Relaxed crystal structures

Pt2ZrIn (Fm-3m), relaxed in r2SCAN:
{"group": "Fm-3m", "cell": {"a": 6.614}, "sites": [["Pt", "8c", 0.25, 0.25, 0.25], ["Zr", "4a", 0, 0, 0], ["In", "4b", 0.5, 0.5, 0.5]]}

Pt2ZrSn (Fm-3m), relaxed in r2SCAN:
{"group": "Fm-3m", "cell": {"a": 6.637}, "sites": [["Pt", "8c", 0.25, 0.25, 0.25], ["Zr", "4a", 0, 0, 0], ["Sn", "4b", 0.5, 0.5, 0.5]]}

Ru2ZrSb (I4/mmm), relaxed in r2SCAN:
{"group": "I4/mmm", "cell": {"a": 4.635, "c": 6.268}, "sites": [["Ru", "4d", 0, 0.5, 0.25], ["Zr", "2a", 0, 0, 0], ["Sb", "2b", 0, 0, 0.5]]}

ZrAu2Hg (Fm-3m), relaxed in r2SCAN:
{"group": "Fm-3m", "cell": {"a": 6.743}, "sites": [["Au", "8c", 0.25, 0.25, 0.25], ["Zr", "4a", 0, 0, 0], ["Hg", "4b", 0.5, 0.5, 0.5]]}

Os2ZrAl (Fm-3m), relaxed in r2SCAN:
{"group": "Fm-3m", "cell": {"a": 6.294}, "sites": [["Os", "8c", 0.25, 0.25, 0.25], ["Zr", "4a", 0, 0, 0], ["Al", "4b", 0.5, 0.5, 0.5]]}

ZrCuAu2 (Fm-3m), relaxed in r2SCAN:
{"group": "Fm-3m", "cell": {"a": 6.51}, "sites": [["Au", "8c", 0.25, 0.25, 0.25], ["Zr", "4a", 0, 0, 0], ["Cu", "4b", 0.5, 0.5, 0.5]]}
